Relaxed structures: Im-3m V(110) on P-3m1 HfSe2(0001)

8 cells of V(110) on 4 of HfSe2(0001), with [3-31] along [1-100]; the film is strained by +1.4% and −4.0% in the plane and +2.0% along its normal. The learned potential PET-MAD placed the film on the substrate, for up to three pairs of terminations. DFT then relaxed up to 6 Å on each side of the interface, with the rest of the substrate held and the rest of the film rigid, and the same atoms of each slab alone.

The interface (Hf16Se32V48), relaxed in r2SCAN+rVV10:
96
Lattice="0 6.5034 0 -7.5095 0 0 0 0 48" pbc="T T F"
Se -5.635 1.083 6.928
Se -1.88 1.083 6.928
Se -3.757 4.334 6.928
Se -0.003 4.334 6.928
Hf -5.636 3.245 8.482
Hf -1.881 3.245 8.482
Hf -3.759 6.497 8.482
Hf -0.004 6.497 8.482
Se -3.756 2.17 10.033
Se -0.002 2.17 10.033
Se -5.634 5.422 10.033
Se -1.879 5.422 10.033
Se -5.632 1.084 13.139
Se -1.877 1.084 13.139
Se -3.755 4.336 13.139
Se 0 4.336 13.139
Hf -3.755 0 14.694
Hf 0 0 14.694
Hf -5.632 3.252 14.694
Hf -1.877 3.252 14.694
Se -3.755 2.168 16.249
Se 0 2.168 16.249
Se -5.632 5.419 16.249
Se -1.877 5.419 16.249
Se -5.632 1.084 19.329
Se -1.877 1.084 19.329
Se -3.755 4.336 19.329
Se 0 4.336 19.329
Hf -3.755 0 20.884
Hf 0 0 20.884
Hf -5.632 3.252 20.884
Hf -1.877 3.252 20.884
Se -3.755 2.168 22.439
Se 0 2.168 22.439
Se -5.632 5.419 22.439
Se -1.877 5.419 22.439
Se -7.471 4.366 25.362
Se -5.51 0.993 25.549
Se -3.778 4.461 25.543
Se -1.961 0.958 25.558
Hf -1.849 3.231 26.759
Hf -5.649 3.206 26.892
Hf -7.458 6.496 26.974
Hf -3.784 0.034 27.467
Se -0.107 2.169 28.538
Se -3.671 2.487 28.551
Se -5.788 5.212 28.591
Se -1.689 5.291 28.645
V -1.83 3.151 30.385
V -0.927 0.696 30.51
V -4.684 3.965 30.49
V -7.481 4.888 30.586
V -3.73 1.462 30.728
V -2.905 5.582 30.717
V -5.612 6.5 30.68
V -6.522 2.4 30.759
V -7.047 0.35 32.707
V -2.322 1.115 32.694
V -0.459 2.793 32.651
V -3.26 3.568 32.684
V -6.087 4.407 32.718
V -1.401 5.182 32.696
V -5.128 1.968 32.789
V -4.235 6.015 32.771
V -0.932 0.733 34.841
V -1.849 3.162 34.84
V -3.726 1.563 34.865
V -6.557 2.373 34.867
V -4.68 3.991 34.869
V -7.502 4.808 34.853
V -2.8 5.587 34.858
V -5.623 6.416 34.87
V -7.026 0.327 37.028
V -2.332 1.14 37.028
V -5.148 1.953 37.028
V -0.455 2.765 37.028
V -3.271 3.578 37.028
V -6.087 4.391 37.028
V -1.393 5.204 37.028
V -4.21 6.017 37.028
V -0.927 0.732 39.189
V -3.743 1.545 39.189
V -6.559 2.358 39.189
V -1.865 3.171 39.189
V -4.681 3.984 39.189
V -7.498 4.797 39.189
V -2.804 5.61 39.189
V -5.62 6.423 39.189
V -7.031 0.325 41.201
V -2.338 1.138 41.201
V -5.154 1.951 41.201
V -0.461 2.764 41.201
V -3.277 3.576 41.201
V -6.093 4.389 41.201
V -1.399 5.202 41.201
V -4.215 6.015 41.201

The strained slab of Im-3m V(110) alone (V48), relaxed in r2SCAN+rVV10:
48
Lattice="0 6.5034 0 -7.5095 0 0 0 0 24" pbc="T T F"
V -0.901 0.723 6.695
V -3.717 1.536 6.695
V -6.533 2.349 6.695
V -1.84 3.162 6.695
V -4.656 3.975 6.695
V -7.472 4.788 6.695
V -2.778 5.6 6.695
V -5.594 6.413 6.695
V -7.002 0.317 8.75
V -2.309 1.13 8.75
V -5.125 1.943 8.75
V -0.431 2.756 8.75
V -3.247 3.568 8.75
V -6.063 4.381 8.75
V -1.37 5.194 8.75
V -4.186 6.007 8.75
V -0.9 0.723 10.882
V -3.716 1.536 10.882
V -6.533 2.349 10.882
V -1.839 3.162 10.882
V -4.655 3.975 10.882
V -7.471 4.788 10.882
V -2.778 5.601 10.882
V -5.594 6.414 10.882
V -7.002 0.317 13.064
V -2.309 1.13 13.064
V -5.125 1.943 13.064
V -0.431 2.756 13.064
V -3.248 3.569 13.064
V -6.064 4.382 13.064
V -1.37 5.195 13.064
V -4.186 6.008 13.064
V -0.903 0.723 15.224
V -3.719 1.536 15.224
V -6.536 2.349 15.224
V -1.842 3.162 15.224
V -4.658 3.974 15.224
V -7.474 4.787 15.224
V -2.781 5.6 15.224
V -5.597 6.413 15.224
V -7.008 0.315 17.237
V -2.314 1.128 17.237
V -5.131 1.941 17.237
V -0.437 2.754 17.237
V -3.253 3.567 17.237
V -6.069 4.38 17.237
V -1.376 5.193 17.237
V -4.192 6.006 17.237
